Relaxed point defects in MgZn5O6 (Cmc21)

Each is one defect in a periodic cell, named by the atoms that it adds and removes. Nearby atoms may have rearranged, and its site needn't be the most stable one. Unless it was free, the lattice is the bulk crystal's, which may come from another functional.

O in place of one Zn atom (Mg6O37Zn29, charge -2), loosely relaxed in r2SCAN:
72
Lattice="-9.6802 0 0 -4.8401 8.3835 0 0 0 -10.471" pbc="T T T"
Zn -12.869 5.659 -10.456
Zn -4.931 2.854 -10.444
Zn -6.454 5.625 -10.423
Zn -7.898 8.265 -10.351
Zn -14.403 8.366 -10.442
O -8.11 2.794 -8.486
O -4.857 2.807 -8.47
O -1.634 2.765 -8.477
O -9.697 5.568 -8.479
O -3.271 5.553 -8.466
O -4.871 8.381 -8.457
O -6.458 5.575 -8.445
O -8.068 8.339 -8.415
O -11.302 8.347 -8.135
Zn -6.486 1.827 -7.927
Zn -3.259 1.847 -7.854
Mg -9.699 1.852 -7.854
Zn -11.319 4.64 -7.861
Zn -12.922 7.434 -7.878
Mg -9.7 7.417 -7.854
Zn -8.092 4.64 -7.85
Mg -4.859 4.641 -7.827
Zn -6.435 7.43 -7.791
O -3.252 1.843 -5.869
O -9.72 1.854 -5.89
O -6.482 1.888 -5.893
O -11.318 4.623 -5.872
O -8.082 4.644 -5.872
O -4.868 4.64 -5.88
O -12.992 7.401 -5.863
O -9.656 7.388 -5.887
O -6.466 7.428 -5.834
Zn -11.32 8.353 -5.394
Zn -0.018 0.006 -5.183
Zn -8.09 2.77 -5.228
Zn -4.88 2.779 -5.219
Zn -1.648 2.766 -5.182
Zn -9.705 5.564 -5.201
Zn -6.473 5.559 -5.188
Zn -3.253 5.562 -5.202
Zn -8.098 8.355 -5.214
O -11.314 8.345 -3.404
O -8.108 2.787 -3.27
O -4.877 2.765 -3.262
O -8.121 8.355 -3.264
O -1.643 2.766 -3.213
O -9.697 5.528 -3.247
O -6.462 5.583 -3.225
O -3.277 5.558 -3.246
O -4.879 8.351 -3.235
Zn -8.025 0.88 -2.599
Mg -4.937 0.891 -2.59
Zn -1.666 0.883 -2.561
Mg -9.705 3.685 -2.572
Zn -6.49 3.689 -2.603
Zn -3.277 3.698 -2.562
Zn -11.324 6.545 -2.605
Zn -8.108 6.501 -2.609
Mg -4.854 6.508 -2.588
O -4.111 1.151 -0.827
O -8.203 1.02 -0.723
O -5.682 1.106 -0.731
O -11.293 6.391 -0.717
O -1.534 0.901 -0.598
O -9.712 3.711 -0.627
O -6.521 3.826 -0.644
O -3.272 3.772 -0.599
O -8.079 6.487 -0.631
O -4.859 6.515 -0.634
Zn -8.064 2.761 -0.014
Zn -1.662 2.786 -0.012
Zn -9.739 5.587 -0.004

O in place of one Zn atom (Mg6O37Zn29, charge -4), loosely relaxed in r2SCAN:
72
Lattice="-9.6802 0 0 -4.8401 8.3835 0 0 0 -10.471" pbc="T T T"
Zn -5.251 2.441 -10.452
Zn -9.752 5.696 -10.452
Zn -8.099 2.746 -10.42
Zn -1.713 2.8 -10.435
Zn -8.128 8.379 -10.433
O -6.89 1.349 -9.979
O -9.612 0.055 -8.552
O -4.846 2.788 -8.452
O -3.237 5.548 -8.483
O -9.688 5.648 -8.452
O -6.39 5.614 -8.532
O -1.656 2.792 -8.423
O -8.067 8.359 -8.437
O -8.221 2.93 -8.262
Zn -6.574 1.731 -8.094
Zn -6.38 7.49 -7.971
Zn -3.278 1.862 -7.853
Mg -4.836 4.615 -7.893
Zn -8.044 4.76 -7.876
Zn -12.908 7.412 -7.898
Mg -9.733 1.879 -7.837
Zn -11.269 4.666 -7.842
Mg -9.577 7.403 -7.693
O -11.238 8.22 -7.668
O -6.411 7.425 -5.996
O -9.729 1.835 -5.883
O -3.188 1.826 -5.854
O -6.449 1.9 -5.947
O -4.818 4.643 -5.931
O -8.029 4.737 -5.891
O -11.256 4.616 -5.836
O -13.006 7.328 -5.846
O -9.517 7.344 -5.726
Zn -11.283 8.333 -5.548
Zn -8.056 2.821 -5.42
Zn -4.859 2.768 -5.321
Zn -4.843 8.363 -5.257
Zn -3.216 5.519 -5.176
Zn -6.402 5.599 -5.242
Zn -7.945 8.347 -5.189
Zn -1.61 2.762 -5.111
Zn -9.644 5.512 -5.073
O -7.986 2.832 -3.478
O -4.808 2.736 -3.363
O -11.239 8.296 -3.433
O -6.383 5.589 -3.282
O -4.843 8.247 -3.346
O -7.943 8.303 -3.253
O -1.574 2.723 -3.157
O -3.209 5.484 -3.219
O -9.631 5.387 -3.124
Mg -4.784 0.847 -2.764
Zn -7.96 0.883 -2.844
Zn -6.417 3.675 -2.693
Zn -8.045 6.444 -2.594
Zn -11.247 6.464 -2.588
Mg -4.777 6.473 -2.603
Zn -3.243 3.598 -2.502
Zn -1.484 0.85 -2.437
Mg -9.542 3.406 -2.379
O -8.946 1.53 -1.375
O -4.449 1.042 -0.955
O -6.493 3.862 -0.765
O -11.337 6.486 -0.688
O -4.78 6.638 -0.655
O -3.338 3.717 -0.571
O -8.052 6.514 -0.62
O -1.631 0.892 -0.469
O -9.75 3.815 -0.45
Zn -9.454 0.177 -0.087
Zn -6.381 5.643 -0.053
Zn -12.877 5.584 -0.015

O in place of one Zn atom (Mg6O37Zn29, charge -1, atomic moments summing to 0.9 μB), loosely relaxed in r2SCAN:
72
Lattice="-9.6802 0 0 -4.8401 8.3835 0 0 0 -10.471" pbc="T T T"
Zn -11.254 2.818 -10.455
Zn -9.711 5.613 -10.466
Zn -12.856 5.682 -10.464
Zn -4.801 2.964 -10.386
Zn -6.448 5.586 -10.428
Zn -7.897 8.302 -10.352
O -0.043 0.005 -8.494
O -8.097 2.794 -8.492
O -4.844 2.825 -8.452
O -1.616 2.779 -8.47
O -9.691 5.587 -8.485
O -6.456 5.574 -8.453
O -3.268 5.553 -8.491
O -8.078 8.368 -8.428
O -11.305 8.359 -8.123
Zn -6.475 1.839 -7.902
Zn -11.311 4.658 -7.856
Zn -12.93 7.442 -7.905
Mg -9.685 1.852 -7.849
Zn -3.239 1.863 -7.829
Zn -8.092 4.644 -7.849
Mg -4.857 4.662 -7.794
Mg -9.696 7.432 -7.838
Zn -6.451 7.437 -7.809
O -9.708 1.856 -5.89
O -6.469 1.904 -5.88
O -11.317 4.636 -5.873
O -8.085 4.65 -5.875
O -13.009 7.398 -5.892
O -9.652 7.409 -5.872
O -3.247 1.851 -5.849
O -4.873 4.639 -5.849
O -6.49 7.434 -5.844
Zn -11.339 8.358 -5.43
Zn -0.03 0.001 -5.212
Zn -8.085 2.78 -5.233
Zn -4.872 2.781 -5.183
Zn -1.629 2.778 -5.195
Zn -9.701 5.578 -5.215
Zn -6.484 5.568 -5.185
Zn -3.252 5.571 -5.211
Zn -8.103 8.366 -5.18
O -11.346 8.348 -3.432
O -8.099 2.801 -3.268
O -9.692 5.546 -3.252
O -4.898 8.346 -3.254
O -4.872 2.738 -3.205
O -1.62 2.783 -3.223
O -6.466 5.58 -3.212
O -3.282 5.56 -3.249
O -8.137 8.375 -3.205
Zn -8.063 0.889 -2.668
Zn -11.326 6.54 -2.665
Mg -4.967 0.86 -2.611
Zn -1.653 0.909 -2.596
Mg -9.692 3.705 -2.578
Zn -6.486 3.699 -2.61
Zn -3.253 3.703 -2.6
Zn -8.103 6.5 -2.607
Mg -4.858 6.51 -2.594
O -8.22 1.024 -0.769
O -11.271 6.409 -0.751
O -5.774 0.507 -0.692
O -4.45 1.132 -0.662
O -1.593 0.943 -0.62
O -9.654 3.745 -0.629
O -6.438 3.731 -0.626
O -3.19 3.771 -0.625
O -8.053 6.518 -0.622
O -4.858 6.509 -0.637
Zn -8.044 2.749 0
Zn -14.446 8.376 0

O in place of one Zn atom (Mg6O37Zn29, charge -3, atomic moments summing to 0.9 μB), relaxed in r2SCAN:
72
Lattice="-9.6802 0 0 -4.8401 8.3835 0 0 0 -10.471" pbc="T T T"
Zn -5.006 2.681 -10.456
Zn -9.763 5.682 -10.455
Zn -3.355 0.001 -10.421
Zn -1.642 2.815 -10.446
O -6.584 1.41 -10.022
O -9.637 0.028 -8.559
O -9.67 5.601 -8.456
O -6.409 5.596 -8.501
O -3.235 5.554 -8.486
O -11.277 2.784 -8.443
O -8.109 2.815 -8.45
O -4.765 2.836 -8.429
O -8.076 8.356 -8.439
Zn -6.426 1.748 -8.057
Mg -9.672 1.862 -7.867
Zn -8.048 4.66 -7.909
Zn -12.925 7.408 -7.878
Zn -6.407 7.473 -7.921
Zn -3.216 1.858 -7.846
Zn -11.279 4.658 -7.845
Mg -4.828 4.65 -7.844
Mg -9.593 7.379 -7.717
O -11.253 8.236 -7.71
O -6.438 7.43 -5.953
O -9.689 1.844 -5.913
O -3.18 1.829 -5.853
O -6.423 1.91 -5.94
O -8.043 4.671 -5.927
O -4.83 4.653 -5.892
O -11.276 4.616 -5.849
O -13.02 7.349 -5.843
O -9.545 7.334 -5.752
Zn -11.293 8.336 -5.546
Zn -8.032 2.787 -5.345
Zn -4.835 2.777 -5.287
Zn -3.218 5.538 -5.174
Zn -6.442 5.587 -5.245
Zn -7.998 8.351 -5.184
Zn -4.861 8.376 -5.243
Zn -11.266 2.761 -5.147
Zn -9.647 5.5 -5.118
O -8.001 2.796 -3.407
O -11.269 8.297 -3.436
O -4.806 2.742 -3.32
O -6.426 5.597 -3.286
O -4.88 8.28 -3.321
O -11.247 2.73 -3.181
O -9.648 5.405 -3.165
O -3.23 5.504 -3.217
O -8.023 8.33 -3.237
Zn -7.99 0.85 -2.789
Mg -4.856 0.86 -2.719
Zn -6.421 3.695 -2.692
Zn -11.258 6.474 -2.595
Zn -8.08 6.46 -2.597
Mg -4.814 6.478 -2.615
Zn -1.557 0.858 -2.481
Zn -3.217 3.633 -2.534
Mg -9.569 3.481 -2.422
O -8.853 1.415 -1.212
O -4.655 0.998 -0.856
O -6.468 3.881 -0.759
O -11.344 6.473 -0.692
O -4.829 6.587 -0.662
O -3.31 3.71 -0.581
O -8.081 6.533 -0.624
O -1.732 0.918 -0.525
O -9.709 3.812 -0.496
Zn -9.634 0.091 -0.084
Zn -8 2.721 -0.027
Zn -12.893 5.608 -0.01
Zn -6.44 5.654 -0.015

O in place of one Zn atom (Mg6O37Zn29, charge +1, atomic moments summing to 0.9 μB), loosely relaxed in r2SCAN:
72
Lattice="-9.6802 0 0 -4.8401 8.3835 0 0 0 -10.471" pbc="T T T"
Zn -9.674 5.598 -10.468
Zn -12.766 5.575 -10.371
Zn -6.581 5.575 -10.379
O -4.862 8.048 -10.199
O -4.84 8.094 -8.704
O -8.092 2.732 -8.526
O -1.588 2.733 -8.526
O -4.841 2.793 -8.506
O -9.679 5.576 -8.492
O -11.281 8.356 -8.5
O -8.08 8.357 -8.501
O -6.468 5.497 -8.445
O -3.212 5.496 -8.44
Mg -9.681 1.768 -7.971
Zn -6.446 1.852 -7.883
Zn -3.233 1.853 -7.885
Mg -9.681 7.43 -7.855
Zn -11.247 4.576 -7.83
Zn -8.11 4.578 -7.83
Mg -4.842 4.615 -7.805
Zn -12.77 7.326 -7.83
Zn -6.59 7.326 -7.831
O -9.684 1.81 -6.007
O -6.456 1.86 -5.909
O -3.232 1.86 -5.911
O -11.299 4.655 -5.864
O -8.068 4.655 -5.862
O -4.844 4.667 -5.851
O -12.918 7.442 -5.898
O -9.685 7.449 -5.904
O -6.451 7.443 -5.898
Zn -8.09 2.763 -5.27
Zn -1.6 2.763 -5.273
Zn -6.449 0.002 -5.238
Zn -3.243 0.002 -5.241
Zn -4.844 2.793 -5.234
Zn -9.685 5.604 -5.22
Zn -6.455 5.58 -5.173
Zn -3.234 5.578 -5.176
Zn -4.845 8.382 -5.229
O -9.681 0.046 -3.258
O -6.437 0.025 -3.276
O -3.244 0.024 -3.279
O -11.281 2.848 -3.304
O -8.08 2.846 -3.3
O -4.84 2.801 -3.259
O -9.68 5.61 -3.246
O -6.404 5.665 -3.182
O -3.276 5.666 -3.185
Zn -8.054 0.977 -2.668
Zn -1.629 0.979 -2.666
Zn -6.452 3.754 -2.658
Zn -3.227 3.756 -2.659
Mg -4.839 0.954 -2.615
Mg -9.681 3.754 -2.634
Zn -11.286 6.554 -2.625
Zn -8.076 6.556 -2.624
Mg -4.839 6.632 -2.522
O -7.851 1.088 -0.761
O -1.826 1.098 -0.764
O -4.84 0.957 -0.651
O -9.677 3.758 -0.67
O -6.422 3.804 -0.664
O -3.258 3.81 -0.666
O -11.28 6.558 -0.638
O -8.071 6.561 -0.638
O -4.831 6.682 -0.301
Zn -6.451 0.037 -0.001
Zn -3.216 0.044 -0.002
Zn -11.3 2.849 -0.028
Zn -8.058 2.845 -0.027
Zn -4.836 2.81 -0.008

Mg in place of one O atom (Mg7O35Zn30, charge +2), loosely relaxed in r2SCAN:
72
Lattice="-9.6802 0 0 -4.8401 8.3835 0 0 0 -10.471" pbc="T T T"
Zn -4.838 2.692 -10.409
Zn -11.321 8.363 -10.401
Zn -8.037 8.365 -10.4
Mg -9.688 1.36 -9.037
O -11.117 2.744 -8.451
O -8.263 2.745 -8.455
O -9.684 5.588 -8.489
O -6.351 5.627 -8.527
O -3.336 5.629 -8.531
O -4.846 2.712 -8.442
O -11.392 8.322 -8.433
O -7.984 8.322 -8.433
Zn -11.419 4.798 -8.018
Zn -7.95 4.804 -8.007
Mg -4.844 4.583 -7.861
Zn -13.201 7.55 -7.887
Zn -6.176 7.552 -7.879
Zn -6.54 1.824 -7.837
Zn -3.155 1.822 -7.831
Mg -9.688 7.475 -7.83
Mg -9.686 3.194 -7.017
O -11.174 4.449 -6.035
O -8.2 4.448 -6.028
O -6.46 1.794 -5.866
O -3.234 1.792 -5.86
O -4.845 4.578 -5.913
O -12.938 7.372 -5.881
O -9.687 7.4 -5.876
O -6.438 7.37 -5.875
O -9.687 1.865 -5.627
Zn -6.523 5.469 -5.357
Zn -3.169 5.471 -5.362
Zn -4.849 2.734 -5.228
Zn -9.691 5.573 -5.228
Zn -11.325 8.299 -5.24
Zn -8.053 8.297 -5.231
Zn -4.849 8.349 -5.212
Zn -7.961 2.664 -5.026
Zn -1.734 2.667 -5.026
O -6.502 5.497 -3.381
O -3.18 5.498 -3.386
O -9.68 5.54 -3.277
O -4.842 2.712 -3.246
O -11.301 8.357 -3.241
O -8.062 8.359 -3.232
O -8.062 2.778 -3.101
O -1.619 2.779 -3.102
O -4.841 8.319 -3.067
Mg -4.84 6.353 -2.853
Zn -11.311 6.476 -2.663
Zn -8.051 6.477 -2.661
Zn -8.012 0.914 -2.566
Mg -4.842 0.866 -2.586
Zn -1.668 0.914 -2.569
Mg -9.68 3.726 -2.572
Zn -6.398 3.703 -2.599
Zn -3.285 3.704 -2.603
O -4.839 6.302 -0.885
O -11.323 6.524 -0.671
O -8.031 6.526 -0.67
Zn -4.836 8.15 -0.701
O -4.84 0.852 -0.616
O -6.394 3.705 -0.618
O -3.284 3.702 -0.622
O -9.678 3.771 -0.612
O -8.173 0.965 -0.455
O -1.498 0.965 -0.445
Zn -11.336 2.927 -0.031
Zn -8.02 2.925 -0.027
Zn -6.434 5.586 -0.018
Zn -3.24 5.584 -0.025
Zn -9.676 5.659 -0.021

Mg in place of one O atom (Mg7O35Zn30, charge +4), relaxed in r2SCAN:
72
Lattice="-9.6802 0 0 -4.8401 8.3835 0 0 0 -10.471" pbc="T T T"
Zn -4.836 2.71 -10.386
Zn -11.316 8.379 -10.444
Zn -8.038 8.38 -10.44
Mg -9.68 1.695 -9.442
O -11.125 2.748 -8.494
O -8.242 2.744 -8.491
O -9.682 5.602 -8.489
O -6.368 5.631 -8.544
O -3.321 5.641 -8.542
O -11.33 8.38 -8.464
O -8.034 8.378 -8.46
O -4.843 2.749 -8.431
Zn -11.394 4.728 -8.06
Zn -7.976 4.721 -8.05
Mg -4.843 4.611 -7.854
Zn -6.523 1.873 -7.824
Zn -3.159 1.874 -7.824
Mg -9.683 7.488 -7.843
Zn -12.636 7.296 -7.652
Zn -6.728 7.286 -7.656
Mg -9.688 3.115 -7.036
O -11.182 4.428 -6.059
O -8.194 4.43 -6.05
O -6.472 1.781 -5.862
O -3.225 1.779 -5.862
O -4.848 4.585 -5.911
O -9.685 7.385 -5.887
O -12.923 7.356 -5.788
O -6.446 7.356 -5.792
O -9.691 1.828 -5.626
Zn -6.537 5.398 -5.303
Zn -3.16 5.395 -5.306
Zn -4.85 2.725 -5.245
Zn -9.693 5.542 -5.237
Zn -11.267 8.323 -5.165
Zn -8.102 8.32 -5.165
Zn -4.844 8.342 -5.172
Zn -7.972 2.663 -5.022
Zn -1.732 2.667 -5.022
O -6.511 5.5 -3.358
O -3.177 5.5 -3.361
O -4.842 2.698 -3.272
O -9.685 5.518 -3.282
O -11.285 8.344 -3.196
O -8.076 8.346 -3.195
O -8.062 2.775 -3.086
O -1.624 2.779 -3.088
O -4.842 8.32 -3.058
Mg -4.843 6.333 -2.841
Zn -7.993 0.916 -2.619
Mg -4.84 0.88 -2.559
Zn -1.683 0.92 -2.633
Mg -9.682 3.716 -2.551
Zn -6.379 3.696 -2.628
Zn -3.308 3.699 -2.625
Zn -11.296 6.454 -2.646
Zn -8.076 6.456 -2.647
O -4.843 6.367 -0.868
Zn -4.845 8.207 -0.864
O -6.322 3.772 -0.65
O -3.356 3.775 -0.65
O -11.304 6.531 -0.656
O -8.057 6.532 -0.656
O -4.837 0.885 -0.6
O -9.678 3.686 -0.555
O -8.209 0.987 -0.376
O -1.465 0.993 -0.361
Zn -7.902 2.972 -0.124
Zn -1.775 2.979 -0.125
Zn -12.927 5.642 -0.061
Zn -6.436 5.638 -0.062
Zn -9.68 5.628 -0.016

Mg in place of one O atom (Mg7O35Zn30, charge +3, atomic moments summing to 0.5 μB), loosely relaxed in r2SCAN:
72
Lattice="-9.6802 0 0 -4.8401 8.3835 0 0 0 -10.471" pbc="T T T"
Zn -4.837 2.703 -10.409
Zn -11.323 8.376 -10.41
Zn -8.037 8.377 -10.41
Mg -9.68 1.421 -9.205
O -11.112 2.729 -8.471
O -8.256 2.732 -8.471
O -9.681 5.6 -8.496
O -6.362 5.632 -8.545
O -3.322 5.634 -8.546
O -4.844 2.74 -8.446
O -11.36 8.354 -8.436
O -8.017 8.355 -8.437
Zn -11.399 4.759 -8.049
Zn -7.965 4.762 -8.038
Mg -4.842 4.604 -7.865
Zn -6.523 1.857 -7.831
Zn -3.163 1.858 -7.831
Zn -12.947 7.441 -7.773
Zn -6.438 7.436 -7.768
Mg -9.689 7.479 -7.827
Mg -9.685 3.14 -7.036
O -11.177 4.438 -6.056
O -8.195 4.438 -6.049
O -6.463 1.79 -5.865
O -3.231 1.788 -5.864
O -4.845 4.592 -5.918
O -9.686 7.398 -5.873
O -12.928 7.364 -5.829
O -6.442 7.365 -5.825
O -9.686 1.848 -5.622
Zn -6.533 5.431 -5.325
Zn -3.158 5.432 -5.327
Zn -4.848 2.739 -5.243
Zn -9.691 5.557 -5.242
Zn -11.297 8.315 -5.19
Zn -8.078 8.314 -5.188
Zn -4.845 8.349 -5.185
Zn -7.963 2.666 -5.026
Zn -1.733 2.668 -5.027
O -6.511 5.494 -3.368
O -3.175 5.494 -3.37
O -4.842 2.711 -3.264
O -9.683 5.54 -3.291
O -11.3 8.363 -3.208
O -8.064 8.363 -3.206
O -8.065 2.78 -3.098
O -1.617 2.78 -3.1
O -4.842 8.318 -3.058
Mg -4.842 6.335 -2.861
Zn -11.304 6.473 -2.661
Zn -8.064 6.474 -2.661
Zn -8.008 0.928 -2.576
Mg -4.842 0.88 -2.573
Zn -1.675 0.928 -2.578
Mg -9.681 3.732 -2.573
Zn -6.391 3.695 -2.608
Zn -3.291 3.695 -2.609
O -4.841 6.308 -0.89
Zn -4.841 8.158 -0.823
O -11.319 6.541 -0.67
O -8.04 6.542 -0.67
O -4.841 0.865 -0.608
O -6.38 3.72 -0.629
O -3.297 3.717 -0.631
O -9.678 3.765 -0.607
O -8.212 0.967 -0.39
O -1.467 0.967 -0.39
Zn -11.359 2.95 -0.055
Zn -7.997 2.951 -0.052
Zn -6.445 5.599 -0.055
Zn -3.234 5.598 -0.057
Zn -9.678 5.663 -0.026

Zn in place of one O atom (Mg6O35Zn31, charge +2), loosely relaxed in r2SCAN:
72
Lattice="-9.6802 0 0 -4.8401 8.3835 0 0 0 -10.471" pbc="T T T"
Zn -8.08 2.812 -10.407
Zn -4.818 2.782 -10.407
Zn -6.447 5.634 -10.432
Zn -11.283 8.376 -10.404
Zn -8.026 8.365 -10.43
Zn -4.871 8.351 -10.435
O -0.016 0.005 -8.48
O -11.291 2.799 -8.522
O -9.69 5.604 -8.516
O -6.438 5.595 -8.475
O -3.234 5.577 -8.516
O -8.065 8.366 -8.473
O -6.441 0.003 -8.404
O -8.081 2.783 -8.407
O -4.853 2.803 -8.407
Mg -9.724 1.846 -7.887
Zn -3.196 1.844 -7.91
Zn -6.462 1.864 -7.905
Zn -11.294 4.658 -7.896
Zn -8.069 4.701 -7.914
Mg -4.837 4.687 -7.869
Zn -12.941 7.432 -7.912
Mg -9.654 7.436 -7.866
Zn -6.453 7.449 -7.834
O -9.734 1.842 -5.925
O -3.187 1.83 -5.911
O -11.291 4.658 -5.903
O -8.073 4.719 -5.917
O -4.837 4.703 -5.91
O -12.952 7.428 -5.917
O -9.638 7.434 -5.904
O -6.448 7.449 -5.866
Zn -8.254 2.903 -5.44
Zn -4.636 2.909 -5.361
Zn -11.297 8.149 -5.361
Zn -0.012 0.003 -5.224
Zn -1.621 2.805 -5.23
Zn -12.893 5.583 -5.234
Zn -9.693 5.592 -5.224
Zn -6.454 5.598 -5.221
Zn -8.045 8.368 -5.201
Zn -6.489 1.881 -4.321
O -6.438 0.104 -3.263
O -4.922 2.727 -3.268
O -11.282 2.806 -3.263
O -8.001 2.759 -3.266
O -9.684 5.576 -3.257
O -6.44 5.599 -3.253
O -3.237 5.598 -3.264
O -4.841 8.37 -3.255
O -8.062 8.381 -3.239
Zn -1.61 0.934 -2.612
Mg -9.659 3.714 -2.62
Zn -3.221 3.732 -2.629
Zn -11.295 6.512 -2.615
Zn -8.066 6.518 -2.611
Mg -4.842 6.524 -2.611
Zn -8.173 0.869 -2.454
Mg -4.754 0.88 -2.483
Zn -6.449 3.851 -2.455
O -9.66 3.714 -0.669
O -3.249 3.716 -0.67
O -11.291 6.546 -0.657
O -4.836 6.517 -0.663
O -4.828 0.922 -0.563
O -1.607 0.936 -0.648
O -8.066 6.517 -0.647
O -8.066 0.932 -0.54
O -6.445 3.727 -0.541
Zn -11.293 2.807 -0.019
Zn -12.902 5.589 -0.013
Zn -9.682 5.576 -0.013

Zn in place of one O atom (Mg6O35Zn31, charge +4), relaxed in r2SCAN:
72
Lattice="-9.6802 0 0 -4.8401 8.3835 0 0 0 -10.471" pbc="T T T"
Zn -12.909 5.595 -10.467
Zn -9.671 5.584 -10.47
Zn -8.12 2.832 -10.418
Zn -4.791 2.78 -10.425
Zn -6.442 5.641 -10.418
Zn -11.266 8.349 -10.424
Zn -4.875 8.339 -10.42
Zn -8.017 8.359 -10.423
O -0.005 0.001 -8.478
O -11.285 2.795 -8.51
O -9.687 5.608 -8.506
O -6.437 5.588 -8.474
O -3.231 5.575 -8.503
O -8.064 8.37 -8.475
O -8.093 2.797 -8.42
O -4.832 2.806 -8.43
O -11.285 8.372 -8.427
Zn -6.46 1.868 -8.233
Mg -9.715 1.839 -7.895
Zn -3.192 1.841 -7.919
Zn -11.287 4.655 -7.91
Zn -8.067 4.706 -7.926
Mg -4.84 4.678 -7.881
Zn -12.938 7.431 -7.921
Mg -9.654 7.448 -7.876
Zn -6.452 7.448 -7.867
O -9.724 1.814 -5.925
O -3.214 1.815 -5.912
O -11.28 4.652 -5.897
O -8.032 4.711 -5.917
O -4.852 4.694 -5.909
O -6.445 7.45 -5.897
O -12.946 7.455 -5.911
O -9.632 7.454 -5.907
Zn -8.526 3.053 -5.29
Zn -12.893 5.588 -5.269
Zn -1.629 2.786 -5.25
Zn -4.413 3.041 -5.209
Zn -9.674 5.6 -5.246
Zn -6.443 5.634 -5.232
Zn -11.291 7.89 -5.208
Zn -8.02 8.353 -5.216
Zn -4.876 8.364 -5.231
Zn -6.527 1.903 -4.056
O -6.438 0.12 -3.316
O -4.938 2.722 -3.316
O -11.292 2.798 -3.288
O -8.048 2.781 -3.334
O -9.68 5.583 -3.285
O -6.439 5.605 -3.276
O -3.243 5.601 -3.3
O -8.044 8.372 -3.266
O -4.846 8.366 -3.274
Zn -1.614 0.927 -2.605
Mg -9.711 3.742 -2.602
Zn -3.153 3.776 -2.594
Zn -11.296 6.432 -2.593
Zn -8.063 6.524 -2.606
Mg -4.846 6.525 -2.613
Mg -4.7 0.851 -2.469
Zn -8.25 0.829 -2.397
Zn -6.451 3.937 -2.4
O -1.598 0.933 -0.654
O -9.68 3.725 -0.677
O -3.237 3.722 -0.677
O -11.292 6.532 -0.675
O -8.062 6.511 -0.654
O -4.832 6.512 -0.671
O -4.825 0.92 -0.571
O -8.052 0.94 -0.532
O -6.449 3.708 -0.534
Zn -11.291 2.792 -0.002

Zn in place of one O atom (Mg6O35Zn31, charge +3, atomic moments summing to 0.7 μB), relaxed in r2SCAN:
72
Lattice="-9.6802 0 0 -4.8401 8.3835 0 0 0 -10.471" pbc="T T T"
Zn -8.1 2.822 -10.422
Zn -4.802 2.782 -10.423
Zn -6.445 5.635 -10.425
Zn -4.871 8.349 -10.429
Zn -11.276 8.357 -10.424
Zn -8.023 8.363 -10.421
O -0.012 0.004 -8.477
O -11.29 2.798 -8.513
O -9.689 5.607 -8.508
O -6.438 5.593 -8.472
O -3.234 5.577 -8.508
O -8.064 8.367 -8.467
O -8.095 2.795 -8.418
O -4.84 2.808 -8.423
O -11.285 8.374 -8.422
Zn -6.465 1.868 -8.138
Mg -9.722 1.842 -7.887
Zn -3.195 1.842 -7.912
Zn -11.292 4.658 -7.903
Zn -8.069 4.706 -7.916
Mg -4.84 4.685 -7.872
Zn -12.942 7.433 -7.916
Mg -9.655 7.443 -7.868
Zn -6.452 7.449 -7.839
O -9.729 1.826 -5.921
O -3.199 1.822 -5.91
O -11.287 4.656 -5.9
O -8.051 4.716 -5.914
O -4.847 4.702 -5.906
O -12.953 7.441 -5.913
O -9.634 7.445 -5.903
O -6.447 7.45 -5.87
Zn -8.396 2.982 -5.339
Zn -4.509 2.986 -5.264
Zn -11.295 8.003 -5.263
Zn -1.623 2.797 -5.24
Zn -12.893 5.584 -5.246
Zn -9.684 5.594 -5.238
Zn -6.451 5.618 -5.215
Zn -8.034 8.362 -5.2
Zn -4.865 8.375 -5.217
Zn -6.497 1.887 -4.253
O -6.439 0.109 -3.29
O -4.929 2.727 -3.291
O -11.287 2.801 -3.277
O -8.013 2.764 -3.298
O -9.682 5.579 -3.274
O -6.441 5.601 -3.256
O -3.239 5.596 -3.278
O -4.843 8.369 -3.258
O -8.059 8.38 -3.245
Zn -1.613 0.93 -2.606
Mg -9.682 3.727 -2.613
Zn -3.188 3.749 -2.605
Zn -11.294 6.475 -2.605
Zn -8.066 6.522 -2.605
Mg -4.843 6.524 -2.607
Mg -4.74 0.873 -2.48
Zn -8.195 0.857 -2.446
Zn -6.451 3.876 -2.444
O -9.671 3.72 -0.676
O -3.24 3.72 -0.669
O -11.291 6.534 -0.668
O -4.834 6.516 -0.663
O -4.827 0.92 -0.567
O -1.604 0.934 -0.648
O -8.065 6.516 -0.647
O -8.058 0.936 -0.548
O -6.446 3.718 -0.545
Zn -11.29 2.799 -0.006
Zn -12.906 5.593 -0.002
Zn -9.675 5.579 -0.003
